Relaxed point defects in BeSi3LiAlAs6 (P21)

Each is one defect in a periodic cell, named by the atoms that it adds and removes. Nearby atoms may have rearranged, and its site needn't be the most stable one. Unless it was free, the lattice is the bulk crystal's, which may come from another functional.

As in place of one Li atom (Al8As49Be8Li7Si24, charge +3, atomic moments summing to 0.6 μB), loosely relaxed in r2SCAN:
96
Lattice="-11.0519 0 0.0022 -5.526 10.7958 0.0011 0.0033 0 -16.6544" pbc="T T T"
As -11.027 6.743 -16.561
As -5.516 6.747 -16.562
Si -4.13 0.049 -15.415
Si -6.888 2.744 -15.417
Si -1.407 2.714 -15.394
Be -12.466 8.054 -15.36
Si -15.243 10.71 -15.426
Be -9.66 5.425 -15.316
Be -4.133 5.424 -15.348
Be -6.883 8.088 -15.317
As -8.382 1.397 -14.086
As -13.827 6.735 -14.068
As -8.306 6.753 -14.054
As -10.984 9.317 -14.118
As -2.729 1.308 -14.02
As -11.043 4.117 -14.046
As -5.506 4.127 -14.05
As -5.534 9.42 -14.037
Si -12.459 5.418 -12.658
Si -6.91 5.438 -12.661
Si -4.194 8.061 -12.713
Al -4.07 2.749 -12.606
Si -9.663 8.044 -12.571
As -12.411 10.774 -12.583
Li -6.879 10.758 -12.575
Al -9.698 2.77 -12.469
As -11.065 6.69 -11.28
As -5.514 6.722 -11.294
As -8.164 4.131 -11.163
As -2.663 4.116 -11.161
As -8.34 9.43 -11.199
As -11.109 1.34 -11.085
As -13.94 9.368 -11.12
As -5.457 1.403 -11.002
Li -4.155 5.422 -9.764
Si -9.689 0.069 -9.738
Si -12.435 2.728 -9.715
Si -6.945 2.762 -9.679
Li -9.678 5.405 -9.741
Al -12.374 8.007 -9.672
Al -6.909 8.05 -9.737
Si -9.641 10.691 -9.725
As -8.263 1.321 -8.392
As -2.781 1.324 -8.445
As -5.436 9.465 -8.367
As -11.106 4.073 -8.313
As -5.557 4.086 -8.315
As -10.999 9.466 -8.286
As -13.852 6.696 -8.212
As -8.312 6.706 -8.222
Li -6.893 0.024 -6.857
Li -1.363 0.021 -6.915
Al -9.676 2.686 -6.852
Al -4.148 2.666 -6.86
Si -12.437 5.37 -6.869
Si -6.907 5.386 -6.877
Si -15.19 8.126 -6.893
Si -9.659 8.099 -6.877
As -11.025 6.717 -5.563
As -5.491 6.733 -5.576
As -13.921 9.515 -5.474
As -8.379 9.51 -5.483
As -11.06 1.314 -5.353
As -8.204 4.048 -5.449
As -2.692 4.036 -5.448
As -5.522 1.314 -5.344
Li -9.698 5.354 -4.075
Li -4.178 5.359 -4.08
Al -12.455 8.101 -4.116
Al -6.927 8.097 -4.114
Si -9.665 0.027 -3.995
Si -4.12 0.023 -3.998
Si -12.404 2.698 -4.006
Si -6.878 2.698 -4.011
As -13.819 6.702 -2.655
As -8.28 1.36 -2.622
As -2.747 1.358 -2.613
As -11.057 4.01 -2.618
As -5.538 4.012 -2.621
As -8.297 6.702 -2.648
As -11.056 9.502 -2.625
As -5.541 9.499 -2.617
Be -6.926 0.023 -1.375
Be -9.682 2.7 -1.365
Be -4.154 2.711 -1.373
Be -1.395 0.023 -1.349
Si -12.423 5.377 -1.3
Si -6.892 5.38 -1.298
Si -15.165 8.087 -1.308
Si -9.634 8.099 -1.303
As -11.051 1.361 -0.124
As -5.544 1.352 -0.146
As -8.411 4.075 0
As -2.871 4.075 -0.01
As -13.701 9.457 -0.033
As -8.193 9.455 0.003

As in place of one Li atom (Al8As49Be8Li7Si24, charge +1, atomic moments summing to 0.5 μB), relaxed in r2SCAN:
96
Lattice="-11.0519 0 0.0022 -5.526 10.7958 0.0011 0.0033 0 -16.6544" pbc="T T T"
As -8.397 4.05 -16.646
As -11.032 6.721 -16.573
As -5.506 6.742 -16.567
Si -4.114 0.017 -15.446
Si -6.923 2.688 -15.37
Si -1.399 2.705 -15.388
Be -12.451 8.046 -15.38
Si -15.2 10.75 -15.376
Be -9.655 5.409 -15.321
Be -4.128 5.421 -15.338
Be -6.876 8.087 -15.334
As -10.942 9.297 -14.224
As -5.516 4.117 -14.057
As -13.828 6.744 -14.058
As -8.293 6.742 -14.069
As -5.534 9.413 -14.058
As -8.233 1.241 -13.97
As -2.742 1.305 -14.027
As -11.02 4.089 -14.039
Si -12.431 5.421 -12.666
Si -6.935 5.418 -12.667
Si -4.227 8.064 -12.69
Al -4.071 2.769 -12.601
Si -9.667 8.075 -12.644
Li -6.872 10.755 -12.58
Al -9.636 2.681 -12.526
As -12.117 10.45 -12.258
As -11.065 6.739 -11.314
As -5.56 6.718 -11.304
As -8.211 4.133 -11.174
As -2.654 4.143 -11.171
As -8.382 9.467 -11.213
As -11.118 1.354 -11.085
As -14.086 9.316 -11.053
As -5.437 1.523 -10.967
Li -4.172 5.438 -9.773
Li -9.698 5.451 -9.767
Al -6.939 8.085 -9.759
Si -9.756 0.045 -9.717
Si -12.436 2.746 -9.722
Si -6.953 2.797 -9.691
Al -12.424 8.049 -9.727
Si -9.651 10.783 -9.734
As -8.281 1.326 -8.417
As -2.728 1.331 -8.402
As -11.105 4.1 -8.322
As -5.588 4.118 -8.302
As -11.014 9.494 -8.33
As -5.518 9.486 -8.302
As -13.847 6.703 -8.216
As -8.321 6.725 -8.224
Li -6.9 0.038 -6.879
Al -9.672 2.694 -6.88
Al -4.145 2.683 -6.885
Si -12.443 5.383 -6.872
Si -6.917 5.415 -6.861
Si -15.209 8.129 -6.911
Si -9.687 8.127 -6.91
Li -1.393 0.026 -6.844
As -11.026 6.734 -5.574
As -5.494 6.746 -5.559
As -2.691 4.043 -5.451
As -13.918 9.514 -5.493
As -8.41 9.502 -5.473
As -11.045 1.322 -5.363
As -5.523 1.325 -5.357
As -8.217 4.057 -5.448
Li -9.708 5.367 -4.076
Li -4.178 5.36 -4.083
Al -12.459 8.105 -4.122
Al -6.936 8.103 -4.108
Si -9.652 0.028 -4.008
Si -4.136 0.029 -3.996
Si -12.403 2.695 -4.019
Si -6.881 2.704 -4.018
As -13.816 6.7 -2.662
As -8.273 1.356 -2.623
As -2.746 1.358 -2.621
As -11.057 3.998 -2.629
As -5.538 4.014 -2.629
As -8.292 6.694 -2.644
As -11.064 9.501 -2.621
As -5.529 9.504 -2.632
Be -6.92 0.02 -1.359
Be -1.374 0.026 -1.367
Be -9.687 2.688 -1.355
Be -4.162 2.709 -1.368
Si -12.417 5.364 -1.312
Si -6.891 5.366 -1.285
Si -15.159 8.092 -1.31
Si -9.628 8.096 -1.3
As -11.046 1.343 -0.112
As -5.538 1.356 -0.139
As -2.865 4.07 -0.009
As -13.708 9.458 -0.029
As -8.152 9.463 -0.039

As in place of one Li atom (Al8As49Be8Li7Si24, charge -1, atomic moments summing to 0.5 μB), loosely relaxed in r2SCAN:
96
Lattice="-11.0519 0 0.0022 -5.526 10.7958 0.0011 0.0033 0 -16.6544" pbc="T T T"
As -10.98 6.724 -16.56
As -5.481 6.707 -16.564
Si -6.921 2.667 -15.369
Si -1.382 2.669 -15.365
Be -4.107 5.302 -15.399
Be -6.89 8.064 -15.358
Si -15.194 10.784 -15.385
Si -9.625 10.756 -15.379
Be -9.621 5.394 -15.304
Be -12.349 8.059 -15.348
As -13.772 6.596 -14.244
As -5.494 4.071 -14.062
As -5.54 9.396 -14.143
As -8.202 1.214 -13.96
As -2.715 1.28 -13.989
As -10.992 4.062 -14.02
As -8.297 6.744 -14.048
As -11.033 9.448 -14.049
Si -15.052 8.114 -12.956
Si -12.449 5.404 -12.692
Si -6.857 5.447 -12.672
Si -9.693 8.114 -12.65
Al -4.162 2.636 -12.53
Al -9.57 2.666 -12.513
Li -6.766 10.746 -12.537
As -13.349 9.653 -12.407
As -5.419 6.827 -11.418
As -11.114 6.764 -11.306
As -5.706 1.223 -11.183
As -8.139 4.145 -11.176
As -2.69 4.113 -11.196
As -8.349 9.452 -11.207
As -11.021 1.364 -10.987
As -14.511 9.063 -10.378
Si -4.171 0.022 -9.842
Si -6.834 2.749 -9.757
Li -9.686 5.456 -9.792
Li -4.135 5.519 -9.799
Al -6.796 8.141 -9.786
Si -12.431 2.773 -9.747
Al -12.417 8.091 -9.632
Si -9.725 0.194 -9.411
As -2.76 1.339 -8.486
As -8.195 1.504 -8.273
As -11.116 4.129 -8.306
As -5.524 4.125 -8.333
As -8.248 6.734 -8.27
As -10.937 9.52 -8.316
As -13.814 6.692 -8.147
As -5.622 9.584 -8.097
Li -6.876 0.016 -6.878
Al -4.117 2.682 -6.914
Si -6.87 5.415 -6.891
Si -15.214 8.148 -6.878
Si -9.63 8.115 -6.937
Li -1.51 0.189 -6.752
Al -9.642 2.81 -6.822
Si -12.431 5.376 -6.817
As -10.977 6.74 -5.567
As -5.463 6.724 -5.543
As -13.887 9.505 -5.471
As -8.387 9.486 -5.458
As -5.495 1.322 -5.368
As -2.666 4.002 -5.424
As -8.159 4.13 -5.4
As -10.988 1.355 -5.342
Li -4.146 5.341 -4.066
Al -12.415 8.102 -4.111
Al -6.89 8.104 -4.111
Si -9.607 0.037 -3.995
Si -4.119 0.014 -4.001
Si -12.377 2.677 -3.991
Si -6.847 2.702 -4.018
Li -9.687 5.395 -4.049
As -13.781 6.693 -2.657
As -8.25 6.709 -2.66
As -2.719 1.32 -2.618
As -8.233 1.362 -2.605
As -11.033 4.006 -2.628
As -5.5 3.986 -2.616
As -11.039 9.502 -2.609
As -5.486 9.505 -2.627
Be -1.348 0.006 -1.356
Be -4.135 2.65 -1.368
Be -9.657 2.71 -1.352
Be -6.889 0.012 -1.33
Si -12.38 5.369 -1.296
Si -6.862 5.365 -1.307
Si -15.125 8.079 -1.295
Si -9.594 8.085 -1.305
As -5.497 1.326 -0.112
As -11.026 1.353 -0.135
As -2.821 4.002 -0.054
As -8.356 4.061 -0.004
As -13.688 9.455 -0.008
As -8.144 9.451 -0.044

As in place of one Be atom (Al8As49Be7Li8Si24, charge +3), loosely relaxed in r2SCAN:
96
Lattice="-11.0519 0 0.0022 -5.526 10.7958 0.0011 0.0033 0 -16.6544" pbc="T T T"
As -11.06 6.743 -16.557
Si -9.647 0.034 -15.422
Si -6.945 2.705 -15.37
Si -1.417 2.72 -15.378
Be -9.702 5.391 -15.369
Si -4.204 0.04 -15.331
Be -12.409 8.095 -15.304
As -6.886 8.099 -15.301
Be -4.096 5.383 -15.249
As -8.274 1.309 -13.998
As -2.754 1.324 -14.022
As -11.038 4.103 -14.027
As -5.505 4.085 -14.028
As -13.813 6.747 -14.039
As -11.038 9.404 -14.045
As -8.408 6.644 -13.92
As -5.435 9.526 -13.889
Si -12.447 5.411 -12.643
Si -6.865 5.363 -12.59
Si -4.11 8.022 -12.559
Si -9.74 8.166 -12.561
Li -12.39 10.753 -12.572
Li -1.441 0.016 -12.517
Al -9.647 2.699 -12.521
Al -4.112 2.691 -12.503
As -11.063 6.711 -11.289
As -5.54 6.716 -11.256
As -2.644 4.102 -11.163
As -13.872 9.447 -11.189
As -8.362 9.443 -11.156
As -11.074 1.328 -11.08
As -5.561 1.324 -11.077
As -8.19 4.097 -11.144
Li -9.682 5.428 -9.757
Li -4.147 5.394 -9.757
Si -15.2 10.777 -9.758
Si -12.416 2.714 -9.718
Si -6.886 2.705 -9.707
Al -12.44 8.063 -9.714
Al -6.933 8.064 -9.699
Si -9.68 10.794 -9.741
As -8.269 1.304 -8.423
As -2.733 1.31 -8.419
As -11.094 4.082 -8.323
As -5.571 4.074 -8.314
As -11.002 9.483 -8.316
As -5.471 9.481 -8.326
As -13.843 6.693 -8.224
As -8.322 6.695 -8.21
Li -6.886 0.034 -6.879
Li -1.368 0.019 -6.882
Al -9.659 2.673 -6.898
Al -4.122 2.672 -6.892
Si -12.429 5.376 -6.881
Si -6.905 5.374 -6.879
Si -15.199 8.113 -6.923
Si -9.683 8.113 -6.912
As -11.017 6.72 -5.57
As -5.484 6.724 -5.581
As -8.212 4.04 -5.454
As -13.916 9.512 -5.501
As -8.401 9.509 -5.493
As -11.048 1.322 -5.365
As -5.511 1.325 -5.356
As -2.684 4.043 -5.449
Al -12.459 8.1 -4.152
Al -6.919 8.104 -4.164
Li -9.708 5.344 -4.087
Li -4.179 5.359 -4.095
Si -9.639 0.041 -4.027
Si -4.128 0.023 -4.012
Si -12.396 2.7 -4.024
Si -6.883 2.691 -4.031
As -13.82 6.697 -2.665
As -8.287 6.712 -2.679
As -5.527 9.509 -2.659
As -8.273 1.359 -2.621
As -2.763 1.361 -2.617
As -11.064 4.006 -2.618
As -5.529 4.007 -2.635
As -11.074 9.513 -2.628
Be -6.926 0.033 -1.356
Be -1.319 0.066 -1.408
Be -9.689 2.699 -1.371
Be -4.171 2.701 -1.354
Si -15.106 8.161 -1.354
Si -6.954 5.327 -1.347
Si -12.425 5.37 -1.304
Si -9.685 8.044 -1.348
As -11.066 1.37 -0.124
As -5.554 1.362 -0.131
As -8.276 9.588 -0.141
As -8.41 4.061 0.003
As -2.879 4.076 -0.013
As -5.407 6.636 -0.004
As -13.692 9.469 0

As in place of one Be atom (Al8As49Be7Li8Si24, charge +2, atomic moments summing to 0.5 μB), relaxed in r2SCAN:
96
Lattice="-11.0519 0 0.0022 -5.526 10.7958 0.0011 0.0033 0 -16.6544" pbc="T T T"
As -11.057 6.745 -16.558
Si -9.629 0.032 -15.408
Si -6.942 2.726 -15.376
Si -1.417 2.698 -15.376
Be -9.713 5.383 -15.356
Si -4.22 0.035 -15.347
Be -4.08 5.376 -15.259
Be -12.405 8.093 -15.303
As -6.887 8.1 -15.295
As -8.259 1.326 -14.007
As -2.766 1.309 -14.024
As -11.047 4.092 -14.028
As -5.508 4.101 -14.026
As -13.809 6.746 -14.036
As -11.041 9.399 -14.036
As -8.453 6.596 -13.88
As -5.39 9.557 -13.872
Si -12.448 5.409 -12.637
Si -6.884 5.369 -12.585
Si -15.153 8.046 -12.566
Si -9.749 8.13 -12.558
Li -12.394 10.756 -12.574
Li -1.435 0.008 -12.52
Al -9.644 2.698 -12.524
Al -4.119 2.69 -12.517
As -11.084 6.709 -11.262
As -5.532 6.721 -11.266
As -2.653 4.096 -11.164
As -13.859 9.446 -11.172
As -8.368 9.431 -11.165
As -11.076 1.329 -11.077
As -5.557 1.32 -11.074
As -8.176 4.08 -11.134
Li -9.674 5.42 -9.763
Li -4.148 5.399 -9.759
Si -15.198 10.777 -9.758
Si -12.415 2.717 -9.721
Si -6.886 2.693 -9.701
Al -12.449 8.066 -9.701
Al -6.928 8.061 -9.716
Si -9.675 10.784 -9.746
As -8.269 1.295 -8.412
As -2.732 1.309 -8.423
As -11.094 4.083 -8.324
As -5.571 4.072 -8.315
As -10.997 9.479 -8.312
As -5.479 9.48 -8.331
As -13.849 6.7 -8.215
As -8.314 6.695 -8.216
Li -6.891 0.019 -6.875
Li -1.367 0.02 -6.883
Al -9.661 2.67 -6.899
Al -4.121 2.671 -6.896
Si -12.43 5.379 -6.886
Si -6.907 5.371 -6.88
Si -9.671 8.114 -6.913
Si -4.16 8.116 -6.921
As -11.012 6.722 -5.579
As -5.494 6.723 -5.578
As -8.217 4.038 -5.456
As -2.685 4.051 -5.459
As -13.928 9.506 -5.5
As -8.394 9.51 -5.488
As -11.05 1.324 -5.366
As -5.514 1.321 -5.367
Al -12.453 8.104 -4.161
Li -9.7 5.355 -4.082
Li -4.179 5.361 -4.09
Al -6.92 8.106 -4.147
Si -9.648 0.037 -4.022
Si -4.126 0.031 -4.013
Si -12.399 2.712 -4.033
Si -6.882 2.69 -4.035
As -13.801 6.701 -2.68
As -8.287 6.723 -2.663
As -8.277 1.36 -2.627
As -2.752 1.378 -2.633
As -11.061 4.01 -2.624
As -5.537 4.004 -2.638
As -11.082 9.516 -2.645
As -5.528 9.51 -2.644
Be -6.927 0.035 -1.36
Be -1.34 0.079 -1.412
Be -9.689 2.702 -1.368
Be -4.17 2.702 -1.356
Si -15.1 8.14 -1.355
Si -6.932 5.346 -1.336
Si -12.422 5.371 -1.303
Si -9.689 8.073 -1.342
As -8.318 9.628 -0.167
As -11.056 1.359 -0.12
As -5.564 1.371 -0.127
As -8.41 4.078 -0.002
As -2.869 4.065 -0.007
As -5.362 6.619 -0.019
As -13.688 9.466 -0.005

Li in place of one As atom (Al8As47Be8Li9Si24, charge +2), loosely relaxed in r2SCAN:
96
Lattice="-11.0519 0 0.0022 -5.526 10.7958 0.0011 0.0033 0 -16.6544" pbc="T T T"
As -8.411 4.035 -16.626
As -11.046 6.764 -16.566
As -5.52 6.764 -16.553
Si -4.172 0.022 -15.399
Si -1.439 2.721 -15.397
Be -9.662 5.434 -15.364
Be -4.129 5.441 -15.351
Be -6.929 8.108 -15.368
Si -15.259 10.724 -15.427
Si -7.029 2.629 -15.261
Be -12.411 8.098 -15.324
As -11.031 4.115 -14.089
As -5.532 4.119 -14.077
As -13.823 6.745 -14.069
As -8.302 6.758 -14.087
As -11.082 9.462 -14.06
As -2.765 1.328 -14.033
As -5.499 9.408 -14.048
Li -7.357 0.511 -13.22
Si -12.448 5.429 -12.667
Si -6.896 5.456 -12.694
Si -9.68 8.093 -12.697
Si -4.154 8.087 -12.667
Al -4.121 2.75 -12.582
Li -6.913 10.744 -12.623
Al -9.724 2.788 -12.491
Li -11.41 9.69 -11.565
As -11.086 6.774 -11.314
As -5.544 6.756 -11.309
As -13.9 9.539 -11.293
As -5.61 1.373 -11.163
As -8.15 4.098 -11.234
As -2.667 4.137 -11.188
As -8.39 9.462 -11.226
As -11.117 1.322 -11.121
Si -9.688 0.016 -9.792
Si -4.162 0.043 -9.795
Si -12.438 2.759 -9.757
Li -9.704 5.41 -9.833
Li -4.193 5.422 -9.801
Al -6.95 8.086 -9.769
Si -6.92 2.722 -9.728
Al -12.54 8.071 -9.721
As -2.759 1.349 -8.459
As -8.302 1.331 -8.438
As -11.035 9.518 -8.371
As -5.492 9.498 -8.377
As -11.113 4.103 -8.343
As -5.593 4.091 -8.342
As -8.34 6.71 -8.269
As -13.907 6.707 -8.23
Si -9.7 8.133 -6.955
Li -1.39 0.032 -6.913
Li -6.915 0.051 -6.89
Al -9.692 2.694 -6.893
Al -4.149 2.701 -6.895
Si -12.456 5.4 -6.901
Si -6.938 5.396 -6.906
Si -4.194 8.148 -6.924
As -5.529 6.746 -5.595
As -11.05 6.762 -5.607
As -8.231 4.059 -5.469
As -2.71 4.081 -5.456
As -13.952 9.533 -5.505
As -8.41 9.511 -5.507
As -11.086 1.341 -5.369
As -5.523 1.339 -5.367
Li -9.72 5.398 -4.105
Li -4.2 5.414 -4.072
Al -12.473 8.14 -4.137
Al -6.961 8.097 -4.118
Si -4.132 0.039 -4.013
Si -9.68 0.054 -4.017
Si -12.424 2.728 -4.016
Si -6.893 2.713 -4.03
As -8.291 1.375 -2.635
As -2.763 1.377 -2.612
As -11.068 4.037 -2.635
As -5.55 4.027 -2.631
As -8.306 6.697 -2.631
As -13.819 6.752 -2.639
As -11.067 9.524 -2.635
As -5.554 9.525 -2.636
Be -1.403 0.028 -1.361
Be -6.921 0.055 -1.371
Be -9.691 2.727 -1.372
Be -4.194 2.73 -1.357
Si -12.424 5.399 -1.303
Si -6.905 5.359 -1.269
Si -15.19 8.129 -1.294
Si -9.645 8.113 -1.306
As -11.046 1.382 -0.111
As -5.589 1.372 -0.093
As -2.883 4.092 -0.025
As -13.675 9.495 -0.017
As -8.206 9.495 -0.023

Li in place of one As atom (Al8As47Be8Li9Si24, charge -2), loosely relaxed in r2SCAN:
96
Lattice="-11.0519 0 0.0022 -5.526 10.7958 0.0011 0.0033 0 -16.6544" pbc="T T T"
As -8.388 4.05 -16.637
As -5.502 6.719 -16.565
As -11.019 6.729 -16.549
Si -1.384 2.684 -15.378
Be -4.113 5.372 -15.353
Si -15.214 10.764 -15.36
Si -6.942 2.676 -15.332
Be -9.642 5.389 -15.286
Be -12.38 8.076 -15.315
Be -6.867 8.076 -15.309
Si -9.652 10.752 -15.338
As -5.496 4.094 -14.05
As -13.787 6.677 -14.125
As -8.282 1.268 -13.974
As -2.663 1.257 -13.988
As -10.991 4.037 -13.992
As -8.282 6.73 -14.043
As -11.021 9.392 -14.016
As -5.501 9.381 -14.037
Si -12.412 5.409 -12.679
Si -15.116 8.055 -12.708
Al -4.069 2.688 -12.583
Si -6.894 5.413 -12.634
Si -9.655 8.086 -12.625
Li -12.502 10.583 -12.492
Li -1.093 0.036 -12.391
Al -9.596 2.653 -12.397
As -5.497 6.752 -11.352
As -11.04 6.71 -11.289
As -2.634 4.104 -11.2
As -8.314 9.464 -11.215
As -5.523 1.391 -11.128
As -8.098 4.087 -11.138
As -14.203 9.369 -11.062
As -10.809 1.321 -10.69
Li -7.288 0.154 -9.88
Si -4.127 0.019 -9.817
Li -9.664 5.374 -9.772
Li -4.08 5.507 -9.815
Al -12.538 8.085 -9.85
Al -6.818 8.148 -9.752
Si -12.392 2.757 -9.721
Si -6.923 2.679 -9.576
Si -9.504 0.515 -8.789
As -2.76 1.359 -8.44
As -5.496 4.187 -8.366
As -11.085 9.574 -8.384
As -11.126 4.114 -8.274
As -8.311 6.765 -8.274
As -13.837 6.76 -8.178
As -5.528 9.545 -8.192
Li -7.304 0.488 -7.255
Al -9.824 2.391 -7.072
Si -9.729 8.166 -6.965
Al -4.153 2.726 -6.913
Si -6.928 5.368 -6.927
Si -4.23 8.13 -6.886
Li -1.451 0.085 -6.822
Si -12.453 5.415 -6.85
As -8.272 3.87 -5.648
As -11.012 6.766 -5.563
As -5.528 6.676 -5.536
As -8.434 9.5 -5.487
As -13.929 9.583 -5.546
As -5.579 1.297 -5.436
As -2.697 4.048 -5.43
As -11.122 1.325 -5.259
Li -9.652 5.269 -4.187
Al -12.47 8.161 -4.155
Si -6.915 2.68 -4.077
Al -6.95 8.084 -4.135
Si -9.678 0.025 -3.992
Si -4.172 0.03 -4.039
Si -1.392 2.716 -3.964
Li -4.182 5.347 -4.044
As -13.809 6.732 -2.664
As -8.306 6.669 -2.671
As -2.803 1.346 -2.612
As -8.277 1.354 -2.62
As -11.059 4.031 -2.624
As -5.572 3.978 -2.643
As -11.075 9.512 -2.617
As -5.547 9.481 -2.624
Be -1.41 0.015 -1.357
Be -9.691 2.7 -1.355
Be -4.2 2.667 -1.354
Be -6.917 0.026 -1.329
Si -12.413 5.389 -1.296
Si -6.9 5.355 -1.295
Si -15.157 8.096 -1.287
Si -9.633 8.078 -1.308
As -11.053 1.334 -0.131
As -5.531 1.328 -0.069
As -2.858 4.039 -0.03
As -8.179 9.44 -0.015
As -13.704 9.463 -0.001

Li in place of one As atom (Al8As47Be8Li9Si24, charge -4), loosely relaxed in r2SCAN:
96
Lattice="-11.0519 0 0.0022 -5.526 10.7958 0.0011 0.0033 0 -16.6544" pbc="T T T"
As -5.489 6.711 -16.554
As -13.7 9.444 -16.648
As -11.006 6.707 -16.546
Si -1.366 2.673 -15.375
Si -6.925 2.662 -15.325
Be -4.102 5.348 -15.339
Be -9.611 5.369 -15.289
Be -12.371 8.047 -15.314
Be -6.857 8.068 -15.299
Si -9.637 10.737 -15.338
Si -15.193 10.766 -15.343
As -13.781 6.659 -14.123
As -2.641 1.243 -14.003
As -10.979 4.03 -14.006
As -5.48 4.066 -14.036
As -8.258 6.702 -14.034
As -10.998 9.353 -14.039
As -5.487 9.374 -14.035
As -8.259 1.261 -13.948
Si -12.408 5.389 -12.677
Si -15.086 8.066 -12.693
Al -4.075 2.599 -12.584
Si -6.879 5.384 -12.606
Si -9.637 8.062 -12.622
Li -12.382 10.609 -12.494
Li -1.091 0.014 -12.377
Al -9.6 2.661 -12.401
As -11.05 6.707 -11.288
As -5.447 6.717 -11.341
As -2.654 4.075 -11.237
As -8.27 9.389 -11.202
As -5.484 1.406 -11.12
As -8.172 4.124 -11.146
As -14.14 9.417 -11.097
As -10.818 1.343 -10.682
Si -4.115 0.022 -9.913
Li -7.314 0.388 -9.932
Al -12.545 8.112 -9.852
Li -4.145 5.361 -9.771
Si -12.426 2.767 -9.718
Li -9.669 5.4 -9.74
Al -6.818 8.068 -9.739
Si -7.549 2.883 -9.131
Si -9.539 0.483 -8.775
As -2.768 1.328 -8.452
As -11.063 9.577 -8.438
As -5.673 4.121 -8.328
As -11.214 4.189 -8.318
As -8.308 6.738 -8.219
As -13.899 6.763 -8.212
As -5.577 9.524 -8.2
Al -9.536 2.629 -7.382
Li -7.258 0.328 -7.23
Al -4.197 2.7 -6.956
Si -9.732 8.182 -6.994
Si -12.525 5.428 -6.867
Si -4.245 8.146 -6.891
Li -1.42 0.127 -6.798
Si -6.918 5.393 -6.837
As -8.267 3.928 -5.552
As -11.046 6.777 -5.598
As -5.514 6.728 -5.484
As -8.436 9.509 -5.488
As -13.934 9.57 -5.539
As -5.59 1.287 -5.42
As -10.983 1.452 -5.399
As -2.728 4.02 -5.439
Li -9.713 5.302 -4.17
Al -12.473 8.158 -4.157
Si -6.906 2.698 -4.053
Al -6.947 8.126 -4.112
Si -4.166 0.029 -4.029
Si -9.688 0.084 -4.042
Si -12.407 2.674 -4.023
Li -4.18 5.336 -4.044
As -13.805 6.717 -2.675
As -8.304 6.665 -2.69
As -8.265 1.344 -2.618
As -2.779 1.344 -2.623
As -11.071 3.998 -2.632
As -5.538 3.962 -2.622
As -11.07 9.504 -2.614
As -5.524 9.525 -2.638
Be -1.397 0.01 -1.361
Be -9.674 2.687 -1.364
Be -6.918 0.008 -1.327
Be -4.166 2.661 -1.348
Si -12.404 5.375 -1.308
Si -6.88 5.361 -1.31
Si -15.157 8.09 -1.305
Si -9.624 8.066 -1.313
As -11.034 1.324 -0.135
As -5.516 1.312 -0.079
As -8.363 4.038 0.002
As -2.839 4.029 -0.027
As -8.166 9.428 -0.017

Li in place of one As atom (Al8As47Be8Li9Si24, charge +1, atomic moments summing to 0.5 μB), loosely relaxed in r2SCAN:
96
Lattice="-11.0519 0 0.0022 -5.526 10.7958 0.0011 0.0033 0 -16.6544" pbc="T T T"
As -8.39 4.065 -16.632
As -11.06 6.791 -16.551
As -5.522 6.793 -16.545
As -13.747 9.636 -16.505
Si -4.147 0.032 -15.398
Si -1.459 2.757 -15.433
Be -9.682 5.434 -15.353
Be -4.102 5.49 -15.354
Si -6.894 2.74 -15.301
Be -12.433 8.148 -15.303
Be -6.922 8.107 -15.331
Si -9.751 0.177 -15.061
As -11.026 4.069 -14.108
As -5.455 4.187 -14.062
As -8.31 6.744 -14.087
As -11.056 9.47 -14.057
As -2.748 1.347 -14.043
As -13.804 6.758 -14.047
As -5.564 9.358 -14.006
Li -7.302 0.505 -13.26
Al -9.637 2.333 -12.95
Si -12.411 5.406 -12.672
Si -6.935 5.404 -12.687
Si -9.674 8.08 -12.689
Al -4.099 2.751 -12.578
Si -4.202 8.057 -12.644
Li -6.935 10.739 -12.597
Li -11.424 9.703 -11.585
As -8.258 3.878 -11.449
As -5.577 6.691 -11.275
As -11.061 6.751 -11.298
As -13.912 9.501 -11.293
As -11.088 1.307 -11.158
As -5.591 1.36 -11.171
As -2.637 4.13 -11.187
As -8.393 9.448 -11.213
Li -9.624 5.31 -9.909
Si -4.153 0.037 -9.789
Si -12.393 2.737 -9.792
Si -6.975 2.704 -9.804
Li -4.17 5.395 -9.79
Al -6.956 8.067 -9.76
Si -15.229 10.792 -9.811
Al -12.535 8.052 -9.73
As -8.306 1.306 -8.46
As -2.739 1.355 -8.466
As -11.102 4.107 -8.356
As -5.643 4.078 -8.39
As -11.043 9.515 -8.37
As -5.499 9.487 -8.374
As -8.362 6.692 -8.272
As -13.903 6.705 -8.222
Si -9.713 8.127 -6.953
Li -1.398 0.028 -6.904
Li -6.919 0.053 -6.891
Al -9.69 2.682 -6.916
Al -4.167 2.706 -6.929
Si -12.449 5.396 -6.901
Si -6.948 5.387 -6.918
Si -4.197 8.146 -6.92
As -5.538 6.739 -5.598
As -11.06 6.764 -5.589
As -8.243 4.052 -5.48
As -2.722 4.084 -5.47
As -13.959 9.54 -5.502
As -8.422 9.506 -5.496
As -11.083 1.347 -5.369
As -5.526 1.345 -5.369
Li -9.719 5.388 -4.098
Li -4.166 5.454 -4.058
Al -6.955 8.105 -4.106
Al -12.486 8.155 -4.122
Si -4.144 0.046 -4.002
Si -9.686 0.062 -4.007
Si -12.426 2.738 -4.021
Si -6.901 2.721 -4.035
As -5.549 4.041 -2.653
As -8.297 1.387 -2.626
As -2.756 1.383 -2.615
As -11.08 4.046 -2.619
As -8.315 6.709 -2.628
As -13.841 6.829 -2.584
As -11.094 9.545 -2.61
As -5.558 9.544 -2.618
Be -4.18 2.754 -1.385
Be -6.959 0.075 -1.309
Be -1.391 0.051 -1.331
Be -9.705 2.72 -1.337
Si -12.436 5.436 -1.3
Si -6.881 5.39 -1.279
Si -9.654 8.131 -1.296
Si -15.178 8.226 -1.205
As -11.055 1.38 -0.052
As -5.553 1.387 -0.111
As -2.905 4.127 -0.045
As -8.196 9.489 -0.015
